Relaxed structures from a DFT study of these cases:
- an O vacancy with added 2 H near the interface of amorphous Al2O3 on amorphous InGa3Zn2O8
- an O vacancy near the interface of amorphous Al2O3 on amorphous InGa3Zn2O8

They can include metastable forms and reference structures, such as a clean host or a free molecule. Learned potentials proposed many of the starting structures, and made any amorphous part.

A periodic cell (Al52Ga30H2In10O157Zn20, charge +3, net moment 1 μB), relaxed in r2SCAN:
271
Lattice="11 0 0 0 11 0 0 0 25.3497" pbc="T T T"
O 7.872 9.4 0.199
Ga 8.335 3.924 0.268
O 0.235 9.863 0.282
In 2.461 3.914 0.515
O 5.542 7.168 0.633
Zn 3.563 0.666 0.723
Zn 7.6 0.367 0.791
Ga 9.559 9.087 0.934
Ga 5.497 5.221 1.018
Ga 3.423 7.348 1.02
O 3.646 5.473 1.197
O 8.933 5.47 1.168
In 10.966 6.173 1.227
O 1.491 7.705 1.187
O 5.772 3.194 1.253
O 8.953 2.816 1.616
O 2.953 2.271 1.695
Zn 10.891 2.838 1.718
O 3.273 10.056 1.713
O 0.321 0.963 1.761
Zn 1.419 9.687 1.906
O 8.961 10.551 2.142
O 6.248 0.344 2.195
O 0.815 4.435 2.266
O 9.85 7.79 2.292
Ga 6.007 2.08 2.653
O 5.995 5.533 2.818
Zn 8.274 6.418 2.767
O 3.925 7.809 2.792
O 7.218 8.022 3.012
Ga 10.262 0.36 3.187
Zn 8.667 3.683 3.285
Ga 5.609 7.302 3.385
Ga 3.838 9.837 3.441
Ga 2.81 2 3.481
In 7.266 10.016 3.494
O 0.359 9.815 3.59
O 0.924 6.694 3.817
O 4.625 2.542 3.886
O 7.264 2.459 3.946
Zn 4.767 4.579 3.921
Ga 10.691 8.053 3.936
O 2.853 0.32 4.113
Ga 1.26 4.8 4.052
O 10.002 1.881 4.255
O 8.716 5.261 4.29
Zn 2.759 7.126 4.324
O 5.401 9.751 4.401
O 1.729 2.948 4.574
O 3.092 5.213 4.669
O 8.677 10.702 4.907
O 2.937 8.893 5.04
Zn 1.59 10.325 5.109
Ga 8.311 1.544 5.204
O 5.182 7.228 5.196
Ga 5.482 2.459 5.578
O 5.906 4.266 5.621
O 10.027 8.011 5.614
Zn 10.715 2.915 5.838
O 0.516 4.716 5.805
Ga 4.6 8.856 5.983
O 6.66 1.158 6.119
In 7.818 5.019 6.197
Zn 4.818 5.848 6.415
O 8.759 2.897 6.476
In 2.436 3.89 6.526
Zn 10.754 6.347 6.57
O 4.033 2.442 6.737
In 9.126 9.586 6.673
O 0.583 10.321 6.693
O 4.525 10.459 6.997
O 7.095 9.177 7.199
O 0.962 2.463 7.411
O 1.342 7.073 7.449
Ga 6.307 10.819 7.38
O 9.188 5.795 7.477
Zn 1.586 0.623 7.684
O 3.651 5.096 7.747
O 6.336 6.005 7.65
O 4.227 8.058 7.784
Ga 0.881 8.77 7.759
O 8.852 0.274 8.057
Ga 4.447 1.933 8.447
In 8.027 2.229 8.427
O 10.132 8.885 8.445
Zn 2.909 6.73 8.643
O 6.126 1.172 8.699
In 6.196 7.834 8.749
Ga 3.869 9.794 8.682
O 3.139 0.761 8.898
Ga 5.478 4.833 8.943
O 2.045 9.52 8.926
O 7.15 3.997 9.115
Ga 0.386 2.733 9.178
Zn 8.806 5.115 9.211
O 9.66 3.224 9.467
O 5.487 9.706 9.64
O 0.24 0.903 9.741
O 4.534 3.3 9.669
Ga 9.598 10.942 9.747
O 1.658 3.952 9.754
O 4.912 6.313 9.949
Ga 9.513 7.911 9.854
O 7.783 7.377 9.992
Zn 1.886 0.058 10.334
O 10.076 6.245 10.34
Zn 6.304 0.245 10.551
O 8.216 0.996 10.57
O 2.187 6.96 10.579
Ga 3.1 3.357 10.798
O 9.814 9.477 10.945
In 0.811 5.444 11.048
O 2.989 9.876 11.336
O 2.483 1.781 11.552
In 9.159 2.612 11.561
Zn 7.846 6.322 11.67
Ga 4.442 6.384 11.717
Ga 2.22 8.336 11.833
O 0.02 3.55 11.874
O 3.526 4.703 12.016
O 5.346 1.046 12.067
O 8.264 4.477 12.107
O 6.089 6.859 12.442
Zn 3.674 0.228 12.515
O 10.305 1.174 12.817
Ga 1.105 1.575 12.804
Ga 9.869 9.087 12.757
O 3.514 7.513 12.934
O 8.53 7.814 12.981
O 0.664 8.355 12.951
O 0.722 5.657 13.194
Ga 6.202 1.919 13.38
Al 0.097 4.085 13.547
Ga 6.761 8.244 13.488
O 1.977 0.11 13.567
O 6.007 3.729 13.634
O 8.043 2.189 13.726
Zn 4.124 4.175 13.725
Al 7.858 4.133 13.77
O 6.586 10.031 13.755
O 1.308 2.909 14.052
Al 0.771 7.059 14.186
O 9.75 10.051 14.333
Ga 9.499 0.974 14.538
O 9.639 4.131 14.551
Al 3.758 7.533 14.73
O 7.533 5.59 14.813
O 4.228 5.745 14.996
O 5.589 1.418 15.133
O 5.829 7.628 15.1
O 3.376 9.29 15.135
O 10.391 7.28 15.236
Al 2.016 10.486 15.192
O 2.124 6.828 15.254
Al 6.503 10.855 15.272
O 3.316 3.464 15.503
Al 5.899 5.824 15.584
Al 8.843 6.502 15.65
Al 1.566 2.548 15.806
Al 9.995 8.994 15.757
O 8.116 0.356 15.89
O 10.599 1.941 15.866
H 7.588 2.585 15.94
Al 2.615 5.19 15.879
O 2.347 0.979 16.082
O 8.354 8.214 16.102
O 0.654 9.682 16.114
Al 4.809 2.72 16.168
O 0.928 4.316 16.177
Al 10.129 3.689 16.278
O 5.864 4.155 16.433
O 5.793 9.843 16.502
Al 6.637 8.247 16.718
O 8.012 2.797 16.793
Al 4.129 9.376 16.755
O 9.101 5.17 16.888
O 4.268 7.689 17.132
O 6.813 6.363 17.223
Al 7.362 4.523 17.321
Al 8.079 1.094 17.492
O 2.822 5.351 17.634
O 4.402 1.99 17.681
O 2.951 10.19 17.671
O 1.649 2.577 17.847
Al 1.193 9.583 17.858
Al 2.778 1.024 17.952
O 10.236 3.365 18.116
Al 3.083 7.011 18.218
O 6.627 0.643 18.343
Al 1.472 4.365 18.302
O 1.558 7.893 18.264
O 10.364 9.025 18.368
O 9.47 0.761 18.485
Al 0.026 1.794 18.49
O 6.989 8.612 18.451
O 0.999 0.23 18.619
O 0.262 5.633 18.681
Al 9.628 4.97 18.795
Al 7.365 6.974 18.957
Al 10.927 7.378 19.04
Al 5.239 1.618 19.228
O 9.071 6.665 19.177
Al 6.475 10.12 19.412
Al 9.56 10.22 19.427
O 3.506 0.976 19.693
O 4.854 9.375 19.705
O 3.628 6.808 19.878
O 6.13 6.29 20.008
O 6.133 3.002 20.133
O 2.018 4.297 20.105
O 0.482 1.973 20.253
H 9.553 3.249 20.343
O 8.041 10.114 20.271
Al 1.048 0.203 20.512
O 9.35 4.19 20.466
O 5.814 0.531 20.631
O 2.186 9.798 20.591
O 0.41 7.44 20.745
Al 5.034 7.834 20.685
Al 3.874 10.502 20.712
Al 6.029 4.692 20.771
O 10.522 10.364 20.845
Al 3.037 5.532 20.913
Al 1.376 3.079 21.244
Al 6.647 1.846 21.536
O 4.382 4.552 21.474
Al 1.899 8.269 21.593
O 6.461 8.437 21.554
Al 0.328 5.976 21.822
O 3.731 8.34 21.908
Al 7.693 9.553 21.926
O 8.309 2.339 22.073
O 7.177 4.886 22.133
O 2.037 6.317 22.124
Al 8.843 4.249 22.246
O 1.078 0.459 22.293
O 2.668 2.514 22.346
O 0.369 4.12 22.29
O 3.992 0.006 22.502
O 9.71 6.061 22.507
Al 10.704 10.201 22.644
O 9.188 9.047 22.727
Al 4.145 3.378 22.782
O 7.148 0.074 22.87
O 5.658 2.477 22.869
O 0.925 8.869 23.046
Al 2.536 0.844 23.101
O 5.024 6.398 23.285
Al 8.47 1.279 23.512
Al 6.581 5.795 23.543
Al 9.267 7.453 23.524
Al 4.275 7.923 23.521
Al 5.426 10.834 23.583
O 9.998 0.454 23.901
O 9.305 3.9 23.979
Al 0.072 3.926 24.065
O 7.626 7.112 24.083
O 5.469 9.15 24.121
O 4.071 3.493 24.513
O 2.942 8.025 24.646
O 2.122 0.511 24.735
Al 5.735 2.61 24.838
Al 1.117 8.379 24.797
O 5.131 0.89 24.941
O 7.562 1.923 24.889
O 6.646 4.583 24.874
O 0.954 5.156 24.929
O 10.359 7.628 24.907
O 0.519 2.561 25.05
Al 6.643 8.231 25.11
Al 0.416 0.728 25.268

A periodic cell (Al52Ga30H2In10O157Zn20, charge +4), relaxed in r2SCAN:
271
Lattice="11 0 0 0 11 0 0 0 25.3497" pbc="T T T"
O 5.38 7.1 0.06
Ga 8.252 3.972 0.238
O 7.854 9.433 0.153
O 0.187 9.896 0.331
In 2.393 3.883 0.44
Zn 3.553 0.663 0.721
Zn 7.544 0.393 0.781
Ga 5.412 5.236 0.895
Ga 9.508 9.121 0.963
O 3.565 5.455 1.137
O 8.799 5.543 1.103
Ga 3.177 7.287 1.109
O 5.796 3.25 1.193
In 10.846 6.166 1.202
O 1.346 7.723 1.252
O 8.906 2.886 1.59
O 2.94 2.286 1.659
O 3.21 10.069 1.719
O 0.279 0.976 1.808
Zn 10.833 2.845 1.771
Zn 1.351 9.804 1.966
O 8.906 10.592 2.122
O 6.192 0.39 2.187
O 0.739 4.47 2.248
O 9.758 7.806 2.304
Ga 5.972 2.138 2.618
O 5.901 5.643 2.677
Zn 8.15 6.463 2.731
O 3.86 7.79 2.76
O 7.071 8.095 2.766
Ga 10.175 0.373 3.245
Zn 8.617 3.736 3.274
Ga 5.543 7.381 3.416
Ga 3.78 9.857 3.446
Ga 2.78 2.027 3.453
In 7.214 10.044 3.465
O 0.288 9.835 3.625
O 4.586 2.598 3.834
O 0.859 6.711 3.849
O 7.222 2.51 3.914
Zn 4.74 4.647 3.861
Ga 10.623 8.061 3.942
Ga 1.208 4.811 4.036
O 2.816 0.347 4.11
O 9.937 1.945 4.25
O 8.608 5.331 4.258
O 5.365 9.656 4.348
Zn 2.684 7.138 4.368
O 1.688 2.966 4.535
O 3.046 5.233 4.621
O 8.661 10.738 4.846
O 2.905 8.911 5.023
Zn 1.557 10.355 5.131
Ga 8.241 1.58 5.19
O 5.162 7.208 5.212
Ga 5.439 2.494 5.534
O 5.859 4.307 5.558
O 9.918 8.013 5.605
O 0.452 4.714 5.784
Zn 10.634 2.932 5.874
O 6.575 1.124 6.01
Ga 4.558 8.835 6.001
In 7.762 5.048 6.193
Zn 4.754 5.82 6.436
O 8.669 2.916 6.485
In 2.376 3.877 6.503
Zn 10.696 6.353 6.548
O 4.007 2.469 6.705
In 9.096 9.625 6.66
O 0.487 10.318 6.671
O 4.483 10.455 6.965
O 7.06 9.191 7.16
Ga 6.264 10.833 7.342
O 0.915 2.452 7.401
O 1.272 7.105 7.41
O 9.145 5.791 7.476
Zn 1.501 0.588 7.739
O 3.536 5.111 7.722
O 6.283 5.983 7.664
O 4.18 8.054 7.794
Ga 0.805 8.784 7.769
O 8.835 0.298 8.023
Ga 4.421 1.958 8.415
In 8.025 2.238 8.476
O 10.071 8.948 8.512
O 6.111 1.202 8.642
Zn 2.82 6.718 8.636
In 6.168 7.841 8.75
Ga 3.834 9.814 8.669
O 3.129 0.785 8.89
O 1.994 9.594 8.859
Ga 5.498 4.839 9.006
Ga 0.371 2.728 9.18
O 7.154 4.006 9.19
Zn 8.804 5.111 9.22
O 9.66 3.232 9.5
O 4.507 3.321 9.642
O 5.477 9.731 9.583
O 0.232 0.881 9.708
Ga 9.599 10.889 9.709
O 1.624 3.944 9.785
Ga 9.465 7.926 9.914
O 4.893 6.32 9.972
O 7.73 7.402 10.036
Zn 1.895 0.096 10.356
O 10.002 6.242 10.392
Zn 6.316 0.241 10.505
O 8.23 0.982 10.531
O 2.037 6.963 10.516
Ga 3.086 3.357 10.799
O 9.78 9.473 11.01
In 0.742 5.413 11.095
O 2.984 9.838 11.275
O 2.489 1.771 11.564
In 9.176 2.554 11.608
Zn 7.912 6.278 11.704
Ga 4.522 6.329 11.758
Ga 2.194 8.303 11.78
O 0.014 3.521 11.942
O 5.373 0.975 12.041
O 3.549 4.682 12.023
O 8.316 4.449 12.191
Zn 3.709 0.16 12.485
O 6.148 6.771 12.519
Ga 9.879 9.069 12.826
O 10.35 1.116 12.885
Ga 1.143 1.538 12.852
O 3.529 7.502 12.86
O 0.68 8.335 12.963
O 8.576 7.742 13.074
O 0.708 5.63 13.246
Ga 6.233 1.813 13.382
Ga 6.802 8.196 13.55
O 2.036 0.05 13.551
O 6.016 3.638 13.619
Al 0.096 4.053 13.627
O 8.082 2.114 13.655
Zn 4.118 4.078 13.723
Al 7.869 4.005 13.818
O 6.67 9.98 13.802
O 1.302 2.865 14.103
Al 0.789 7.053 14.211
O 9.78 10.009 14.424
Ga 9.523 0.947 14.6
Al 3.769 7.513 14.637
O 9.652 4.065 14.661
O 4.185 5.715 14.938
O 7.579 5.402 15.015
O 5.579 1.282 15.087
O 5.81 7.563 15.102
O 3.444 9.246 15.149
Al 2.075 10.45 15.184
O 2.158 6.861 15.264
O 10.433 7.276 15.291
Al 6.586 10.787 15.334
O 3.336 3.431 15.497
Al 5.815 5.773 15.568
Al 8.9 6.516 15.704
Al 1.617 2.54 15.849
O 8.167 0.414 15.916
Al 2.633 5.201 15.908
Al 10.036 8.967 15.858
O 10.673 1.909 16.02
O 2.401 0.943 16.062
Al 4.84 2.623 16.079
O 0.745 9.632 16.145
O 0.982 4.339 16.207
O 8.351 8.151 16.203
O 5.843 4.043 16.335
Al 10.073 3.614 16.403
O 5.902 9.758 16.576
Al 4.216 9.348 16.745
Al 7.457 4.52 16.837
Al 6.599 8.059 16.888
O 8.267 2.974 17.004
O 9.136 5.299 17.067
O 6.649 6.192 17.168
O 4.448 7.724 17.317
Al 8.134 1.269 17.465
O 4.492 1.935 17.615
O 2.867 5.399 17.669
O 3.091 10.204 17.701
O 1.77 2.56 17.81
Al 2.873 1.037 17.92
Al 1.325 9.602 17.87
O 10.542 3.536 18.21
Al 1.429 4.374 18.25
O 6.714 0.637 18.326
Al 0.125 1.814 18.421
Al 3.24 7.009 18.353
O 10.478 9.043 18.401
O 9.524 0.841 18.488
O 1.761 7.986 18.463
O 1.074 0.231 18.615
H 6.303 5.927 18.649
O 7.022 8.52 18.578
O 0.381 5.798 18.712
Al 9.764 5.163 18.826
Al 5.338 1.619 19.149
Al 0.123 7.481 19.212
Al 6.507 10.11 19.365
Al 9.632 10.293 19.385
O 9.273 6.821 19.49
O 6.559 5.88 19.637
O 3.61 1.055 19.659
Al 7.642 7.376 19.772
O 3.886 6.715 20.016
O 6.313 2.905 20.063
H 9.317 3.284 20.084
O 2.024 4.274 20.061
O 4.982 9.316 20.071
O 0.518 1.971 20.21
O 8.094 10.116 20.245
O 9.164 4.219 20.29
Al 1.066 0.268 20.504
O 5.838 0.509 20.6
O 2.295 9.967 20.648
Al 6.182 4.522 20.735
Al 3.99 10.666 20.725
O 10.583 10.327 20.833
Al 3.134 5.394 20.919
O 0.748 7.422 20.924
Al 4.957 7.8 21.111
Al 1.333 3.109 21.218
O 6.907 8.061 21.28
O 4.528 4.41 21.386
Al 6.721 1.775 21.507
Al 1.92 8.58 21.693
Al 7.763 9.543 21.891
O 8.369 2.315 22.038
Al 0.516 5.936 21.965
O 7.29 4.895 22.072
O 0.13 4.001 22.235
Al 8.988 4.222 22.169
O 3.593 8.347 22.169
O 1.026 0.526 22.303
O 2.618 2.539 22.337
O 2.196 5.752 22.322
O 3.987 0.102 22.516
O 9.832 6.097 22.485
Al 4.154 3.31 22.718
O 5.215 6.647 22.698
O 9.228 9.076 22.717
Al 10.691 10.284 22.662
O 7.164 0.064 22.8
O 5.681 2.404 22.825
Al 2.491 0.881 23.11
O 0.916 8.992 23.13
Al 6.613 5.848 23.407
Al 8.486 1.321 23.513
Al 9.328 7.465 23.486
Al 5.427 10.9 23.556
Al 4.298 7.812 23.747
O 9.982 0.481 23.933
O 5.544 9.172 23.934
O 9.243 3.902 23.975
O 7.67 7.14 23.987
Al 10.998 3.889 24.066
O 4.074 3.5 24.451
O 2.092 0.516 24.745
O 6.561 4.63 24.742
O 2.863 7.976 24.734
Al 5.727 2.62 24.794
O 7.531 1.931 24.862
O 0.862 5.154 24.894
O 10.34 7.658 24.909
Al 1.057 8.433 24.862
O 5.134 0.893 24.955
Al 6.683 8.257 24.991
O 0.506 2.565 25.071
Al 0.393 0.743 25.308

A periodic cell (Al52Ga30H2In10O157Zn20, charge +3, net moment 1 μB), relaxed in r2SCAN:
271
Lattice="11 0 0 0 11 0 0 0 25.3497" pbc="T T T"
O 5.4 7.09 0.047
O 7.877 9.423 0.132
Ga 8.273 3.974 0.23
O 0.203 9.877 0.31
In 2.412 3.872 0.439
Zn 3.561 0.648 0.711
Zn 7.558 0.385 0.781
Ga 5.433 5.225 0.896
Ga 9.523 9.116 0.957
O 3.586 5.448 1.119
O 8.816 5.548 1.085
Ga 3.202 7.281 1.095
O 5.803 3.236 1.185
In 10.867 6.157 1.198
O 1.369 7.712 1.233
O 8.923 2.883 1.574
O 2.949 2.268 1.651
O 3.221 10.053 1.709
O 0.288 0.957 1.79
Zn 10.851 2.827 1.756
Zn 1.36 9.78 1.957
O 8.921 10.585 2.109
O 6.207 0.381 2.187
O 0.762 4.453 2.229
O 9.777 7.801 2.291
Ga 5.987 2.132 2.618
O 5.92 5.638 2.674
Zn 8.163 6.453 2.721
O 3.878 7.778 2.751
O 7.088 8.09 2.751
Ga 10.187 0.366 3.241
Zn 8.659 3.717 3.277
Ga 5.563 7.38 3.421
Ga 3.792 9.844 3.438
Ga 2.795 2.016 3.451
In 7.232 10.037 3.47
O 0.304 9.825 3.619
O 4.598 2.593 3.83
O 0.867 6.701 3.825
O 7.239 2.514 3.905
Zn 4.76 4.648 3.871
Ga 10.63 8.05 3.941
Ga 1.217 4.798 4.025
O 2.833 0.333 4.106
O 9.947 1.957 4.226
O 8.635 5.328 4.245
Zn 2.695 7.124 4.35
O 5.378 9.623 4.337
O 1.694 2.953 4.528
O 3.052 5.223 4.605
O 8.694 10.74 4.833
O 2.92 8.892 5.019
Zn 1.569 10.334 5.128
Ga 8.254 1.579 5.184
O 5.182 7.186 5.217
Ga 5.448 2.489 5.534
O 5.874 4.301 5.563
O 9.943 8.014 5.614
O 0.46 4.712 5.773
Zn 10.652 2.92 5.867
O 6.582 1.105 5.981
Ga 4.57 8.814 6.002
In 7.791 5.042 6.18
O 8.68 2.915 6.481
In 2.387 3.882 6.497
Zn 4.783 5.807 6.463
Zn 10.715 6.35 6.549
O 4.013 2.459 6.702
In 9.124 9.634 6.668
O 0.519 10.312 6.689
O 4.504 10.438 6.963
O 7.088 9.185 7.166
Ga 6.288 10.829 7.331
O 0.932 2.448 7.398
O 1.263 7.105 7.45
O 9.162 5.795 7.482
Zn 1.561 0.6 7.705
O 3.534 5.116 7.723
O 6.318 5.962 7.687
O 4.209 8.037 7.798
Ga 0.817 8.79 7.802
O 8.86 0.304 8.026
Ga 4.443 1.957 8.412
In 8.054 2.239 8.485
O 6.134 1.199 8.632
Zn 2.831 6.716 8.639
O 10.089 8.988 8.578
Ga 3.865 9.799 8.671
In 6.207 7.838 8.755
O 3.152 0.779 8.891
O 2.031 9.568 8.886
Ga 5.559 4.832 9.044
Ga 0.398 2.708 9.181
Zn 8.854 5.1 9.22
O 7.202 4 9.265
O 9.694 3.228 9.517
O 4.536 3.321 9.64
O 5.498 9.72 9.597
O 0.249 0.876 9.746
Ga 9.626 10.862 9.718
O 1.638 3.94 9.797
O 4.939 6.318 9.994
Ga 9.49 7.937 9.974
O 7.747 7.431 10.09
Zn 1.909 0.071 10.347
O 10.013 6.238 10.432
Zn 6.352 0.23 10.5
O 8.255 0.965 10.544
O 2.067 6.957 10.542
Ga 3.111 3.361 10.79
In 0.766 5.408 11.105
O 9.796 9.462 11.094
O 3.009 9.841 11.295
O 2.521 1.78 11.572
In 9.198 2.539 11.613
Zn 7.944 6.257 11.706
Ga 4.556 6.331 11.772
Ga 2.223 8.304 11.797
O 5.411 0.985 12.042
O 0.04 3.5 11.973
O 3.577 4.683 12.025
O 8.351 4.442 12.225
Zn 3.731 0.193 12.462
O 6.187 6.742 12.561
Ga 1.155 1.554 12.84
O 10.367 1.094 12.927
O 3.568 7.504 12.877
Ga 9.914 9.053 12.91
O 0.727 8.342 13.011
O 8.64 7.676 13.188
O 0.729 5.636 13.275
Ga 6.261 1.831 13.378
O 2.067 0.076 13.547
Al 0.12 4.057 13.646
Ga 6.854 8.169 13.571
O 8.104 2.12 13.687
O 6.033 3.652 13.666
Zn 4.115 4.059 13.716
Al 7.895 3.993 13.839
O 6.722 9.955 13.803
O 1.319 2.861 14.121
Al 0.831 7.058 14.244
O 9.828 9.972 14.533
Ga 9.564 0.904 14.633
O 9.679 4.1 14.693
Al 3.799 7.514 14.65
O 4.204 5.707 14.933
O 5.602 1.284 15.085
O 7.59 5.385 15.068
O 5.862 7.541 15.137
O 3.504 9.256 15.142
Al 2.134 10.46 15.162
O 2.202 6.867 15.291
Al 6.613 10.794 15.314
O 10.517 7.268 15.379
O 3.363 3.433 15.506
Al 5.826 5.744 15.544
Al 8.968 6.498 15.652
O 8.18 0.415 15.922
Al 1.651 2.534 15.858
Al 2.658 5.2 15.918
Al 10.117 8.945 16.014
O 2.454 0.943 16.066
O 10.717 1.905 16.062
Al 4.867 2.621 16.081
O 0.85 9.625 16.135
O 1.008 4.338 16.217
O 8.384 8.098 16.211
Al 10.112 3.615 16.419
O 5.862 4.05 16.373
O 5.939 9.764 16.562
Al 4.258 9.344 16.746
Al 7.499 4.485 16.831
Al 6.669 8.106 16.861
O 8.301 2.952 17.001
O 9.137 5.298 17.077
O 6.632 6.195 17.206
O 4.444 7.716 17.309
Al 8.147 1.256 17.471
O 4.526 1.942 17.622
O 2.884 5.396 17.679
O 3.159 10.213 17.716
O 1.8 2.558 17.812
Al 1.411 9.614 17.841
Al 2.916 1.045 17.922
O 10.567 3.536 18.219
H 6.318 6.049 18.189
O 10.436 9.037 18.238
O 6.73 0.628 18.328
Al 1.442 4.372 18.254
Al 0.146 1.801 18.391
Al 3.242 7.011 18.357
O 9.547 0.829 18.474
O 1.759 7.999 18.458
O 1.1 0.216 18.589
O 7.054 8.518 18.565
O 0.39 5.804 18.686
Al 9.773 5.172 18.831
Al 5.364 1.619 19.159
Al 0.117 7.483 19.179
Al 9.643 10.267 19.339
Al 6.532 10.099 19.371
O 9.287 6.838 19.476
O 6.553 5.89 19.626
O 3.632 1.054 19.661
Al 7.615 7.316 19.763
O 3.865 6.723 20.017
O 5.003 9.307 20.048
O 6.33 2.907 20.062
H 9.363 3.286 20.083
O 2.022 4.272 20.064
O 0.537 1.946 20.188
O 8.123 10.128 20.235
O 9.195 4.217 20.293
Al 1.092 0.242 20.474
O 5.862 0.503 20.602
O 2.325 9.947 20.623
Al 6.202 4.561 20.692
Al 4.015 10.651 20.718
O 10.631 10.254 20.768
Al 3.147 5.386 20.921
O 0.75 7.417 20.889
Al 4.989 7.779 21.091
Al 1.341 3.086 21.206
O 6.919 8.075 21.268
O 4.539 4.398 21.373
Al 6.74 1.788 21.499
Al 1.949 8.55 21.667
Al 0.522 5.929 21.938
Al 7.787 9.536 21.876
O 8.393 2.299 22.033
O 7.295 4.858 22.08
O 0.154 3.989 22.226
Al 8.992 4.211 22.17
O 3.627 8.347 22.151
O 1.038 0.501 22.267
O 2.633 2.521 22.319
O 2.202 5.782 22.309
O 4.003 0.089 22.505
O 9.841 6.083 22.461
Al 10.715 10.251 22.627
Al 4.174 3.291 22.702
O 5.233 6.634 22.684
O 9.256 9.057 22.689
O 7.187 0.042 22.797
O 5.694 2.378 22.822
Al 2.5 0.862 23.09
O 0.944 8.971 23.103
Al 6.625 5.83 23.399
Al 8.5 1.291 23.504
Al 9.344 7.448 23.471
Al 5.446 10.892 23.547
Al 4.321 7.806 23.731
O 10.004 0.454 23.899
O 5.561 9.164 23.928
O 9.262 3.901 23.968
O 7.684 7.128 23.968
Al 0.017 3.877 24.056
O 4.087 3.484 24.434
O 2.104 0.497 24.723
O 6.577 4.619 24.74
O 2.885 7.966 24.716
O 7.547 1.911 24.848
Al 5.741 2.605 24.791
Al 1.076 8.415 24.843
O 5.145 0.878 24.949
O 0.884 5.136 24.885
O 10.368 7.636 24.883
O 0.515 2.542 25.049
Al 6.703 8.246 24.981
Al 0.405 0.723 25.293
